Relaxed point defects in Cd2SbI (I-42d)

Each is one defect in a periodic cell, named by the atoms that it adds and removes. Nearby atoms may have rearranged, and its site needn't be the most stable one. Unless it was free, the lattice is the bulk crystal's, which may come from another functional.

One interstitial Sb atom (Cd24I12Sb13, charge -3), relaxed in r2SCAN+rVV10:
49
Lattice="3.2936 -9.8808 -6.8399 3.2936 9.8808 -6.8399 9.8808 -3.2936 6.8399" pbc="T T T"
Sb 6.515 -3.51 -10.494
Cd 5.385 2.229 -8.972
Cd 8.136 -2.07 -8.829
Cd 4.973 -4.532 -8.489
Sb 9.709 -3.266 -6.964
I 6.641 -6.524 -6.918
Sb 3.386 -2.963 -6.905
Sb 9.779 3.239 -6.876
I 6.569 6.413 -6.873
Sb 3.822 2.181 -6.849
Sb 3.33 9.617 -6.775
I 6.933 -0.182 -6.717
I 12.964 0.024 -6.653
Cd 4.711 -8.283 -5.374
Cd 4.181 4.493 -5.437
Cd 14.886 -5.121 -5.198
Cd 10.969 -1.663 -5.163
Cd 8.437 -4.809 -5.098
Cd 4.723 -1.376 -5.145
Cd 8.675 1.619 -4.957
Sb 3.59 -6.301 -3.875
I 13.178 -3.247 -3.644
Sb 9.819 -6.499 -3.462
I 13.177 3.216 -3.47
I 6.565 3.271 -3.477
I 6.544 -9.842 -3.431
I 6.627 -3.084 -3.415
Sb 3.171 0.009 -3.379
Sb 9.946 -0.061 -3.24
I 12.633 -9.663 -2.193
Cd 5.085 -5.149 -1.868
Cd 8.032 5.389 -1.898
Cd 11.523 -5.141 -1.835
Cd 4.925 1.356 -1.834
Cd 8.275 -7.887 -1.68
Cd 1.682 -1.539 -1.71
Cd 11.918 0.511 -1.413
Cd 8.932 -0.604 -0.693
I 9.893 3.759 -0.522
I 9.826 -3.487 0.064
Sb 6.465 0.301 0.09
Sb 10.646 0.847 1.184
Cd 11.788 -8.024 1.432
Cd 5.235 -1.597 1.507
Cd 7.865 -5.04 1.703
Cd 8.132 1.731 1.884
Cd 11.472 -1.591 2.024
Sb 6.485 -3.254 3.258
Cd 8.215 -2.356 5.157

One interstitial Sb atom (Cd24I12Sb13, charge +2, atomic moments summing to 0.5 μB), relaxed in r2SCAN+rVV10:
49
Lattice="3.2936 -9.8808 -6.8399 3.2936 9.8808 -6.8399 9.8808 -3.2936 6.8399" pbc="T T T"
Sb 6.488 -3.162 -10.375
Sb 6.545 3.187 -10.334
Cd 4.845 -4.547 -8.708
Cd 8.172 -1.936 -8.635
Cd 4.868 1.921 -8.626
I 6.448 -6.541 -6.937
Sb 9.789 -3.271 -6.901
I 13.127 -0.122 -6.864
I 6.539 0.009 -6.868
Cd 8.529 -5.061 -5.283
Cd 4.626 -1.834 -5.313
Cd 4.547 5.11 -5.259
Cd 4.604 -8.352 -5.161
Cd 15.077 -4.787 -5.248
Cd 11.104 -1.676 -5.155
Cd 8.404 1.817 -5.146
I 6.489 -3.64 -3.677
I 6.611 -9.967 -3.587
Sb 9.779 -6.761 -3.565
I 13.052 -3.271 -3.491
I 6.513 3.605 -3.489
Sb 3.473 -0.153 -3.394
Sb 9.88 0.124 -3.429
Sb 6.738 -0.227 -3.084
Cd 11.481 -5.357 -1.964
Cd 8.227 -8.133 -1.771
Cd 4.965 -5.43 -1.816
Cd 4.787 1.736 -1.772
Cd 8.239 5.552 -1.843
Cd 1.675 -1.438 -1.726
Cd 11.527 1.494 -1.66
Cd 8.934 -1.161 -1.126
Sb 6.59 0.124 -0.16
Sb 6.65 -6.671 -0.075
Sb 13.006 -6.658 -0.123
I 3.341 -3.359 -0.133
Sb 13.177 0.031 -0.06
I 9.857 3.446 -0.142
I 10.077 -3.404 0.118
Cd 5.213 -1.71 1.461
Cd 11.796 -8.361 1.624
Cd 8.109 1.768 1.555
Cd 7.919 -5.024 1.68
Cd 12.1 -1.647 1.776
Sb 6.662 -3.182 3.234
I 9.946 0.008 3.229
I 9.903 -6.605 3.384
Cd 8.29 -1.859 4.969
Sb 9.889 -3.258 6.665

One interstitial Sb atom (Cd24I12Sb13, charge -2, atomic moments summing to 0.5 μB), relaxed in r2SCAN+rVV10:
49
Lattice="3.2936 -9.8808 -6.8399 3.2936 9.8808 -6.8399 9.8808 -3.2936 6.8399" pbc="T T T"
Sb 6.502 -3.513 -10.462
I 9.828 0.046 -10.238
Cd 4.843 2.256 -9.212
Cd 7.974 -1.947 -8.767
Cd 5.026 -4.675 -8.478
Sb 9.582 -3.219 -6.986
Sb 3.475 -3.035 -6.923
I 6.649 -6.619 -6.844
Sb 9.803 3.254 -6.842
I 6.624 6.543 -6.842
Sb 3.289 9.662 -6.762
I 6.769 -0.04 -6.717
I 13.041 0.028 -6.721
Sb 3.887 2.474 -6.703
Cd 4.598 4.771 -5.39
Cd 4.663 -8.3 -5.272
Cd 10.99 -1.645 -5.29
Cd 14.915 -5.137 -5.198
Cd 8.458 -4.796 -5.06
Cd 4.747 -1.494 -5.073
Cd 8.688 1.564 -5
Sb 3.458 -6.37 -3.769
I 13.129 -3.263 -3.637
Sb 9.856 -6.57 -3.533
I 6.595 -3.186 -3.367
Sb 3.233 -0.01 -3.356
I 13.178 3.233 -3.441
I 6.618 3.261 -3.442
Sb 10.049 -0.074 -3.304
I 12.639 -9.63 -2.466
Cd 11.577 -5.302 -1.86
Cd 7.974 5.467 -1.883
Cd 4.982 -5.226 -1.793
Cd 4.96 1.374 -1.797
Cd 8.285 -7.829 -1.69
Cd 1.624 -1.461 -1.72
Cd 12.027 0.691 -1.56
Cd 11.453 -12.048 -1.539
Cd 9.074 -0.796 -0.807
I 9.567 3.789 -0.193
Sb 6.561 0.052 -0.074
I 9.9 -3.624 0.039
Sb 10.757 0.693 1.023
Cd 11.845 -8.013 1.449
Cd 7.84 -4.994 1.74
Cd 5.29 -1.507 1.706
Cd 8.031 1.669 1.65
Cd 11.556 -1.734 1.921
Sb 6.542 -3.233 3.379

One interstitial Cd atom (Cd25I12Sb12, charge +1, atomic moments summing to 0.5 μB), loosely relaxed in r2SCAN+rVV10:
49
Lattice="3.2936 -9.8808 -6.8399 3.2936 9.8808 -6.8399 9.8808 -3.2936 6.8399" pbc="T T T"
Sb 6.64 -0.065 -13.564
Sb 6.599 -3.472 -10.233
I 9.79 -0.009 -10.236
Sb 6.491 3.377 -10.203
Cd 4.803 1.946 -8.611
Cd 8.089 -1.812 -8.506
Cd 4.964 -4.809 -8.399
Sb 3.335 -3.252 -6.864
Sb 9.748 -3.288 -6.916
I 6.49 0.101 -6.867
I 13.182 -0.012 -6.823
I 6.622 -6.663 -6.726
Cd 11.196 -1.651 -5.264
Cd 8.665 1.63 -5.196
Cd 4.882 5.027 -5.236
Cd 4.552 -8.171 -5.05
Cd 8.619 -5.01 -5.117
Cd 4.692 -1.718 -5.07
Cd 15.153 -4.949 -5.023
I 6.585 3.241 -3.569
Sb 10.024 -6.688 -3.493
Sb 9.884 -0.081 -3.46
I 6.648 -3.351 -3.421
I 13.135 -3.295 -3.443
Sb 3.384 -0.021 -3.381
Cd 7.96 5.419 -2.011
Cd 11.509 1.435 -1.885
Cd 8.304 -7.961 -1.79
Cd 4.956 -5.255 -1.695
Cd 11.492 -5.251 -1.702
Cd 8.209 -1.354 -1.714
Cd 1.654 -1.309 -1.708
Cd 5.016 1.358 -1.689
Cd 11.343 -12.124 -1.491
I 9.957 3.696 -0.51
Sb 6.685 -6.585 -0.068
I 3.429 -3.189 -0.007
I 9.944 -3.24 0.028
Sb 6.772 0.183 0.017
Sb 13.113 0.15 0.016
Cd 11.832 -8.186 1.658
Cd 7.915 -4.886 1.676
Cd 11.909 -1.712 1.73
Cd 5.338 -1.395 1.697
Cd 8.364 1.731 1.66
Cd 11.233 1.675 1.738
Sb 6.531 -3.211 3.319
I 9.898 -6.516 3.38
I 9.918 -0.378 3.872

I in place of one Cd atom (Cd23I13Sb12, charge -1), relaxed in r2SCAN+rVV10:
48
Lattice="3.2936 -9.8808 -6.8399 3.2936 9.8808 -6.8399 9.8808 -3.2936 6.8399" pbc="T T T"
Sb 6.532 -3.24 -10.228
I 9.942 -0.03 -10.16
Sb 5.925 4.01 -9.645
Cd 5.001 -4.802 -8.59
Cd 8.332 -1.993 -8.608
Cd 4.653 1.94 -8.299
I 6.715 -6.622 -6.992
Sb 3.375 -3.346 -6.931
I 6.598 0.07 -6.945
Sb 9.9 -3.289 -6.785
I 13.3 -0.097 -6.785
I 6.648 6.586 -6.623
Cd 15.395 -4.98 -5.397
Cd 4.714 -1.656 -5.27
Cd 8.55 -5.062 -5.208
Cd 11.304 -1.637 -5.116
Cd 8.55 1.641 -5.143
Cd 4.614 4.981 -5.06
I 3.691 -7.721 -4.665
I 6.59 -3.385 -3.464
I 6.582 3.252 -3.452
Sb 9.916 -6.626 -3.428
I 13.27 -3.242 -3.405
Sb 3.381 -0.168 -3.438
Sb 9.834 -0.062 -3.433
I 12.858 3.312 -3.445
Sb 9.838 6.576 -3.441
Cd 1.666 -1.629 -1.878
Cd 11.636 -5.258 -1.808
Cd 8.387 -8.117 -1.714
Cd 8.235 -1.47 -1.717
Cd 4.945 1.264 -1.702
Cd 8.183 5.253 -1.728
Cd 5.004 -5.259 -1.64
Cd 11.391 1.26 -1.626
Sb 6.668 -6.73 -0.091
I 9.907 -3.388 -0.004
Sb 6.636 -0.06 -0.011
Sb 0.474 -0.031 -0.037
I 9.862 3.329 0.007
Sb 12.935 0.023 0.255
Cd 11.713 -8.049 1.647
Cd 7.773 -4.931 1.616
Cd 7.962 1.608 1.696
Cd 5.226 -1.522 1.814
Cd 11.73 -1.758 1.916
I 9.794 -0.067 3.509
Cd 8.428 -2.435 5.145

Sb in place of one Cd atom (Cd23I12Sb13, charge +1), relaxed in r2SCAN+rVV10:
48
Lattice="3.2936 -9.8808 -6.8399 3.2936 9.8808 -6.8399 9.8808 -3.2936 6.8399" pbc="T T T"
Sb 6.577 -3.256 -10.381
Sb 6.555 3.07 -10.387
I 9.875 -0.329 -9.954
Cd 4.754 -4.471 -8.781
Cd 4.923 1.735 -8.553
Cd 8.087 -2.189 -8.391
I 6.635 -6.234 -7.206
Sb 3.397 3.318 -6.928
Sb 9.91 -3.364 -6.766
I 6.573 -0.059 -6.787
I 13.136 -0.038 -6.794
Sb 9.838 3.314 -6.83
Sb 3.311 -9.651 -6.741
Cd 4.703 4.98 -5.2
Sb 5.174 -8.207 -5.145
Cd 8.544 -4.969 -5.055
Cd 4.586 -1.669 -5.067
Cd 11.106 -1.607 -5.084
Cd 8.51 1.677 -5.106
Cd 15.105 -4.743 -5.031
Sb 9.786 -6.712 -3.391
I 6.54 -3.315 -3.412
I 13.048 -3.338 -3.387
Sb 3.247 0.035 -3.416
Sb 9.813 0.044 -3.362
I 6.596 3.376 -3.404
Cd 11.558 -11.655 -1.752
Cd 4.926 -5.374 -1.839
Cd 4.921 1.426 -1.775
Cd 11.583 1.363 -1.763
Cd 8.138 -8.022 -1.659
Cd 8.136 -1.292 -1.669
Cd 11.325 -5.311 -1.631
Cd 1.674 -1.244 -1.586
Cd 8.299 5.246 -1.646
I 3.359 -3.289 -0.053
Sb 13.147 -6.545 -0.017
I 9.846 -3.237 0
Sb 6.482 0.076 0.018
I 9.991 3.339 0.047
Cd 11.87 -8.318 1.592
Cd 11.914 -1.632 1.61
Cd 7.938 1.709 1.649
Cd 8.001 -4.98 1.704
Cd 5.366 -1.706 1.755
I 9.866 0.026 3.303
I 9.995 -6.584 3.438
Sb 6.707 -3.351 3.484

Cd in place of one I atom (Cd25I11Sb12, charge +1), loosely relaxed in r2SCAN+rVV10:
48
Lattice="3.2936 -9.8808 -6.8399 3.2936 9.8808 -6.8399 9.8808 -3.2936 6.8399" pbc="T T T"
Sb 6.503 -3.325 -10.397
I 9.859 0.018 -10.254
Cd 8.212 -2.005 -8.728
Cd 5.012 1.804 -8.651
Cd 5.014 -4.717 -8.576
Cd 5.668 -0.853 -7.637
Sb 3.365 -3.277 -6.916
I 6.649 -6.567 -6.837
Sb 9.778 -3.16 -6.827
Sb 3.482 3.176 -6.823
Sb 9.875 3.297 -6.837
Cd 4.685 -8.196 -5.163
Cd 15.046 -4.895 -5.214
Cd 11.145 -1.43 -5.23
Cd 4.737 4.948 -5.178
Cd 8.583 -4.897 -5.099
Cd 4.534 -1.81 -4.91
Cd 8.751 1.962 -4.765
I 13.051 -3.26 -3.576
Sb 3.287 -6.575 -3.476
Sb 9.875 -6.589 -3.399
Sb 3.281 0.018 -3.376
I 13.17 3.283 -3.428
Sb 9.88 6.576 -3.382
I 6.589 -3.33 -3.349
Sb 9.9 0.012 -3.292
I 6.554 3.383 -3.295
Cd 8.234 -7.948 -1.688
Cd 4.849 -5.298 -1.655
Cd 11.536 -5.203 -1.744
Cd 1.626 -1.39 -1.712
Cd 8.202 -1.369 -1.662
Cd 4.961 1.306 -1.663
Cd 11.659 1.258 -1.612
Cd 8.222 5.347 -1.6
I 9.925 -9.853 -0.022
I 3.332 -3.27 0.015
I 9.921 -3.295 0.021
Sb 0.043 0.02 -0.001
I 9.88 3.287 -0.043
Sb 6.605 0.004 0.055
Cd 11.824 -8.18 1.683
Cd 7.926 -4.893 1.689
Cd 11.861 -1.658 1.694
Cd 7.957 1.685 1.717
Cd 5.267 -1.623 1.775
I 9.909 0.002 3.387
Cd 8.312 -1.968 5.08

Cd in place of one I atom (Cd25I11Sb12, charge +3), relaxed in r2SCAN+rVV10:
48
Lattice="3.2936 -9.8808 -6.8399 3.2936 9.8808 -6.8399 9.8808 -3.2936 6.8399" pbc="T T T"
Sb 6.466 -3.516 -10.338
I 9.805 0.022 -10.223
Cd 8.394 -2.234 -8.857
Cd 4.707 -1.871 -8.879
Cd 4.765 2.425 -8.848
Cd 5.078 -5.123 -8.477
Sb 3.305 -9.803 -6.759
Sb 3.552 -3.423 -6.825
Sb 9.847 -3.202 -6.802
Sb 9.833 3.342 -6.836
I 6.764 -6.695 -6.711
Sb 3.335 3.352 -6.741
Cd 11.083 -1.279 -5.352
Cd 15.161 -5.09 -5.349
Cd 4.955 4.937 -5.268
Cd 4.652 -8.179 -5.059
Cd 8.653 -4.88 -5.03
Cd 8.781 1.983 -4.751
Cd 4.536 -1.974 -4.715
Sb 3.382 -6.303 -3.542
Sb 9.938 -6.613 -3.372
I 13.133 -3.115 -3.447
Sb 3.376 0.034 -3.361
I 6.721 -3.314 -3.27
Sb 9.965 0.053 -3.285
I 6.572 3.437 -3.29
Cd 11.521 -11.873 -1.681
Cd 8.174 -7.87 -1.716
Cd 1.635 -1.203 -1.675
Cd 5.099 1.295 -1.675
Cd 4.877 -5.116 -1.594
Cd 8.32 -1.346 -1.631
Cd 11.61 1.452 -1.622
Cd 8.285 5.356 -1.604
Cd 11.424 -5.395 -1.469
I 9.917 -9.751 -0.052
I 9.836 3.299 -0.005
I 9.999 -3.314 0.063
I 3.34 -3.125 0.064
Sb 6.702 -0.003 0.07
Cd 11.593 -8.109 1.73
Cd 7.897 -4.83 1.655
Cd 11.906 -1.706 1.714
Cd 5.284 -1.519 1.816
Cd 8.008 1.628 1.788
I 9.858 -6.446 3.431
Sb 6.575 -3.262 3.441
I 9.92 -0.107 3.441

Cd in place of one I atom (Cd25I11Sb12, charge -1), relaxed in r2SCAN+rVV10:
48
Lattice="3.2936 -9.8808 -6.8399 3.2936 9.8808 -6.8399 9.8808 -3.2936 6.8399" pbc="T T T"
Sb 6.549 -3.44 -10.497
Cd 8.148 -1.893 -8.909
Cd 4.907 1.811 -8.947
Cd 4.966 -4.355 -8.458
Cd 6.42 -0.086 -7.52
Sb 3.369 3.036 -6.969
Sb 9.648 -3.064 -6.876
I 6.639 -6.445 -6.771
I 6.617 6.461 -6.835
Sb 3.775 -2.604 -6.698
Sb 9.492 2.647 -6.59
Cd 15.08 -4.976 -5.264
Cd 11.211 -1.424 -5.297
Cd 4.639 -8.169 -5.218
Cd 4.669 4.699 -5.225
Cd 7.77 0.799 -5.052
Cd 8.594 -4.748 -4.965
Cd 5.475 -0.907 -4.896
I 13.029 -3.326 -3.725
I 6.645 -9.829 -3.565
Sb 3.298 -6.457 -3.56
Sb 3.295 -0.087 -3.373
Sb 9.881 0.03 -3.392
I 13.164 3.265 -3.434
Sb 9.809 6.533 -3.405
Sb 9.87 -6.512 -3.262
I 6.541 3.282 -3.328
I 6.574 -3.363 -3.162
Cd 1.668 -1.472 -1.679
Cd 11.588 1.299 -1.688
Cd 8.042 5.371 -1.657
Cd 8.172 -7.862 -1.553
Cd 4.965 -5.589 -1.568
Cd 11.631 -5.236 -1.583
Cd 8.421 -1.429 -1.588
Cd 4.808 1.37 -1.619
Sb 0.036 -0.007 -0.053
I 9.78 3.295 -0.059
I 10.07 -9.796 -0.039
Sb 6.633 0.028 -0.045
I 9.725 -3.472 0.204
Cd 5.32 -1.672 1.635
Cd 12.32 -7.703 1.714
Cd 11.841 -1.79 1.683
Cd 7.808 1.637 1.829
Cd 7.431 -5.387 1.865
I 9.914 0.066 3.464
Cd 8.289 -1.978 5.029

Cd in place of one Sb atom (Cd25I12Sb11, charge +1), relaxed in r2SCAN+rVV10:
48
Lattice="3.2936 -9.8808 -6.8399 3.2936 9.8808 -6.8399 9.8808 -3.2936 6.8399" pbc="T T T"
Cd 5.542 -1.283 -11.345
Cd 7.496 1.097 -11.298
Sb 6.727 -3.395 -10.168
I 9.913 -0.145 -10.237
Sb 6.456 3.351 -10.245
Cd 5.01 -4.64 -8.441
Cd 8.281 -2.033 -8.38
Cd 4.878 2.025 -8.441
I 13.279 -0.26 -6.974
Sb 9.836 3.176 -6.983
I 6.536 -0.01 -6.832
I 6.428 -6.693 -6.73
Sb 9.924 -3.372 -6.693
Cd 4.809 5.061 -5.226
Cd 8.442 -5.048 -5.114
Cd 4.59 -1.688 -5.084
Cd 11.257 -1.57 -5.142
Cd 8.482 1.668 -5.148
Sb 9.747 6.473 -3.521
Sb 9.876 -6.622 -3.404
I 6.582 -3.27 -3.411
Sb 3.407 0.142 -3.432
Sb 9.9 0.072 -3.447
I 6.587 3.336 -3.416
I 13.123 -3.24 -3.292
Cd 1.217 -0.998 -2.343
Cd 4.937 -5.222 -1.775
Cd 8.27 -1.299 -1.755
Cd 8.328 -8.083 -1.697
Cd 11.44 -5.247 -1.653
Cd 11.449 1.459 -1.684
Cd 4.917 1.476 -1.57
Cd 8.256 5.201 -1.601
I 3.266 -3.146 -0.137
Sb 13.15 -6.581 -0.001
Sb 6.685 0.093 -0.024
Sb 13.149 0.182 0.02
Cd 13.109 6.535 -0.006
I 9.876 -3.252 0.051
I 10.121 3.524 0.1
Cd 11.774 -8.401 1.477
Cd 7.805 -5.016 1.562
Cd 5.312 -1.649 1.555
Cd 8.021 1.802 1.638
Cd 11.897 -1.553 1.673
I 9.84 -6.612 3.278
I 9.928 0.055 3.409
Cd 8.683 -2.379 4.444

Cd in place of one Sb atom (Cd25I12Sb11, charge +3), relaxed in r2SCAN+rVV10:
48
Lattice="3.2936 -9.8808 -6.8399 3.2936 9.8808 -6.8399 9.8808 -3.2936 6.8399" pbc="T T T"
Sb 6.653 -3.082 -10.491
Sb 6.414 3.085 -10.359
Cd 4.899 -4.355 -8.788
Cd 8.146 -1.924 -8.531
Cd 4.851 1.728 -8.463
I 6.591 -6.5 -6.901
Sb 9.837 -3.264 -6.896
Sb 9.768 3.249 -6.878
Sb 3.417 -3.175 -6.827
I 6.594 -0.004 -6.8
Cd 15.743 -2.149 -5.724
Cd 14.879 -4.868 -5.208
Cd 11.098 -1.57 -5.188
Cd 4.625 4.939 -5.202
Cd 8.536 -4.822 -5.087
Cd 8.41 1.743 -5.05
Cd 4.562 -1.439 -5.046
Cd 5.451 -7.755 -4.627
I 13.171 3.089 -3.508
I 6.718 -10 -3.442
Sb 9.846 -6.553 -3.443
I 6.435 -3.306 -3.422
I 13.001 -3.306 -3.416
Sb 9.78 0.033 -3.449
I 6.428 3.293 -3.39
Sb 3.164 0.203 -3.32
Sb 10.021 6.33 -3.291
Cd 2.016 -1.945 -2.202
Cd 4.858 -5.325 -1.798
Cd 8.203 -1.422 -1.78
Cd 8.205 -7.876 -1.736
Cd 11.466 1.216 -1.695
Cd 8.118 5.151 -1.713
Cd 11.488 -11.864 -1.615
Cd 11.44 -5.331 -1.613
Cd 4.945 1.255 -1.539
I 9.842 -9.817 -0.043
I 3.317 -3.328 -0.03
I 9.863 -3.3 0.014
Sb 6.704 -0.055 0.04
Sb 13.165 -0.042 0.002
I 9.9 3.303 -0.021
Cd 11.942 -8.26 1.518
Cd 7.95 -4.989 1.569
Cd 11.666 -1.589 1.686
Cd 5.59 -1.751 1.828
Cd 7.944 1.66 1.756
I 9.842 -0.004 3.608

Cd in place of one Sb atom (Cd25I12Sb11, charge -1), relaxed in r2SCAN+rVV10:
48
Lattice="3.2936 -9.8808 -6.8399 3.2936 9.8808 -6.8399 9.8808 -3.2936 6.8399" pbc="T T T"
Sb 6.544 -2.819 -10.46
Sb 6.625 3.063 -10.282
I 10.157 -0.205 -9.969
Cd 4.817 -4.184 -8.811
Cd 8.248 -2.097 -8.469
Cd 4.849 2.006 -8.487
I 6.479 -6.294 -7.091
I 13.238 -0.248 -6.843
Sb 9.853 3.155 -6.849
Sb 9.872 -3.35 -6.7
I 6.439 -0.02 -6.654
Sb 3.33 3.414 -6.712
I 6.767 6.435 -6.734
Cd 3.646 8.381 -6.041
Cd 8.371 -4.977 -5.085
Cd 8.423 1.639 -5.075
Cd 11.207 -1.683 -4.985
Cd 4.371 -1.59 -4.949
Cd 4.64 5.061 -4.924
Cd 4.582 -8.94 -4.688
I 13.039 2.877 -3.765
Sb 9.772 -6.568 -3.366
I 6.415 -3.266 -3.38
Sb 9.782 -0.007 -3.364
I 6.495 3.27 -3.306
Sb 9.997 6.526 -3.305
I 13.089 -3.247 -3.243
Sb 2.817 -0.087 -3.2
Cd 0.898 -1.754 -1.843
Cd 4.919 -5.401 -1.732
Cd 11.379 -5.142 -1.666
Cd 8.059 -1.275 -1.688
Cd 4.612 1.274 -1.609
Cd 11.38 1.266 -1.551
Cd 8.254 5.248 -1.609
Cd 8.384 -8.06 -1.541
Cd 1.056 0.998 -0.597
Sb 13.076 -6.516 0.013
Sb 6.438 0.091 0.036
I 9.93 3.389 0.009
I 9.745 -3.217 0.057
Cd 12.001 -8.549 1.508
Cd 7.842 1.898 1.558
Cd 7.807 -5.028 1.697
Cd 5.4 -1.775 1.732
Cd 11.839 -1.601 1.737
I 9.89 0.381 3.131
Cd 8.71 -1.984 4.813

Cd in place of one Sb atom (Cd25I12Sb11, charge -3), loosely relaxed in r2SCAN+rVV10:
48
Lattice="3.2936 -9.8808 -6.8399 3.2936 9.8808 -6.8399 9.8808 -3.2936 6.8399" pbc="T T T"
Sb 6.458 -2.951 -10.406
I 10.073 -0.147 -9.983
Cd 4.918 -4.368 -8.657
Cd 5.093 2.088 -8.642
Cd 8.23 -2.099 -8.53
I 6.657 -6.321 -7.022
Sb 9.674 3.322 -6.897
Sb 9.936 -3.306 -6.775
Sb 3.437 3.344 -6.84
I 6.586 6.604 -6.77
I 6.536 -0.085 -6.729
I 12.965 0.1 -6.723
Cd 15.454 -2.056 -5.968
Cd 5.194 -9.099 -5.797
Cd 8.522 -4.942 -5.101
Cd 8.515 1.599 -5.121
Cd 11.182 -1.653 -4.986
Cd 4.451 -1.635 -5.033
Cd 4.565 5.063 -4.995
Sb 3.614 -7.003 -3.7
I 13.177 3.147 -3.512
Sb 9.86 -6.567 -3.361
I 6.509 -3.305 -3.38
I 6.554 3.316 -3.362
Sb 2.954 -0.17 -3.261
Sb 9.783 -0.007 -3.305
I 13.039 -3.232 -3.17
Cd 4.581 -5.276 -1.757
Cd 4.729 1.282 -1.772
Cd 8.161 -7.864 -1.659
Cd 11.567 1.319 -1.696
Cd 8.358 5.316 -1.674
Cd 11.467 -5.204 -1.598
Cd 8.073 -1.316 -1.614
Cd 1.05 -0.86 -1.168
I 9.856 3.25 -0.022
Sb 13.091 -6.662 0.07
I 9.767 -3.278 0.059
Sb 6.377 0.031 0.052
Cd 12.434 5.063 0.875
Cd 7.84 1.719 1.638
Cd 12.03 -1.693 1.67
Cd 11.895 -8.465 1.799
Cd 7.753 -5.101 1.791
Cd 5.32 -1.825 1.788
I 10.006 0.262 3.082
Sb 6.835 -3.25 3.562
Cd 9.084 -2.138 4.929

Cd in place of one Sb atom (Cd25I12Sb11, charge +2, atomic moments summing to 0.4 μB), relaxed in r2SCAN+rVV10:
48
Lattice="3.2936 -9.8808 -6.8399 3.2936 9.8808 -6.8399 9.8808 -3.2936 6.8399" pbc="T T T"
Sb 6.633 -3.21 -10.383
Sb 6.378 3.09 -10.37
I 9.955 -0.108 -10.242
Cd 4.88 -4.424 -8.685
Cd 8.193 -2.054 -8.496
Cd 4.874 1.691 -8.49
I 6.596 -6.533 -6.886
I 13.05 -0.029 -6.866
Sb 3.321 3.255 -6.887
Sb 9.714 3.256 -6.906
I 6.553 6.556 -6.902
Sb 3.298 -3.252 -6.813
Sb 9.897 -3.306 -6.811
I 6.574 -0.073 -6.811
Cd 15.853 -2.183 -5.957
Cd 8.542 -4.875 -5.057
Cd 11.099 -1.568 -5.105
Cd 4.552 -1.548 -5.081
Cd 8.415 1.703 -5.078
Cd 4.616 4.881 -5.148
Cd 15.094 -4.67 -4.987
Cd 5.366 -7.783 -4.654
I 13.112 3.106 -3.507
Sb 9.82 -6.616 -3.41
I 6.45 -3.314 -3.42
Sb 9.758 0.045 -3.394
Sb 3.175 0.168 -3.416
I 12.928 -3.303 -3.295
I 6.521 3.339 -3.347
Sb 10.065 6.501 -3.247
Cd 2.011 -1.964 -2.268
Cd 4.803 -5.324 -1.839
Cd 8.208 -7.921 -1.661
Cd 8.157 -1.401 -1.738
Cd 11.4 -5.307 -1.626
Cd 4.926 1.271 -1.638
Cd 11.429 1.273 -1.639
Cd 8.276 5.208 -1.627
I 9.782 -3.313 0.011
Sb 6.643 0.017 0.027
I 10.011 3.379 0.073
Cd 11.792 -8.357 1.484
Cd 7.757 -4.927 1.588
Cd 11.692 -1.627 1.572
Cd 7.963 1.776 1.649
Cd 5.57 -1.629 1.882
I 9.921 0.136 3.312
Cd 8.585 -1.91 5.062

Cd in place of one Sb atom (Cd25I12Sb11, charge -2, atomic moments summing to 0.5 μB), relaxed in r2SCAN+rVV10:
48
Lattice="3.2936 -9.8808 -6.8399 3.2936 9.8808 -6.8399 9.8808 -3.2936 6.8399" pbc="T T T"
Sb 6.429 -2.769 -10.514
Sb 6.679 3.053 -10.308
I 10.203 -0.256 -9.928
Cd 4.801 -4.283 -8.886
Cd 8.188 -2.173 -8.525
Cd 4.864 2.081 -8.503
I 6.635 -6.04 -7.188
Sb 9.879 3.212 -6.868
I 13.238 -0.185 -6.82
Sb 9.904 -3.3 -6.746
I 6.508 0.04 -6.718
Sb 3.339 3.438 -6.691
I 6.805 6.496 -6.702
Cd 3.582 8.45 -6.108
Cd 8.427 -4.916 -5.101
Cd 4.466 -1.578 -5.132
Cd 11.192 -1.609 -5.027
Cd 8.437 1.757 -5.05
Cd 4.636 5.161 -4.944
Cd 4.594 -9.041 -4.646
I 13.019 2.812 -3.737
Sb 9.782 -6.556 -3.393
I 6.416 -3.278 -3.422
Sb 9.727 0.01 -3.379
I 6.508 3.351 -3.383
Sb 2.867 -0.228 -3.323
I 13.053 -3.179 -3.239
Sb 10.11 6.46 -3.174
Cd 4.877 -5.362 -1.709
Cd 11.377 -5.13 -1.675
Cd 7.984 -1.284 -1.739
Cd 8.206 5.183 -1.657
Cd 8.379 -8.033 -1.571
Cd 11.358 1.207 -1.545
Cd 4.029 0.872 -1.023
Cd 1.246 1.054 -0.549
Sb 13.091 -6.551 -0.064
I 9.737 -3.192 0.019
Sb 6.393 0.043 0.04
I 9.884 3.335 0.008
Cd 12.032 -8.506 1.537
Cd 7.81 1.844 1.555
Cd 7.843 -5.017 1.719
Cd 11.889 -1.62 1.754
Cd 5.572 -1.819 1.851
I 9.834 0.266 3.095
Cd 10.753 -4.972 4.925
Cd 8.78 -2.05 5.043
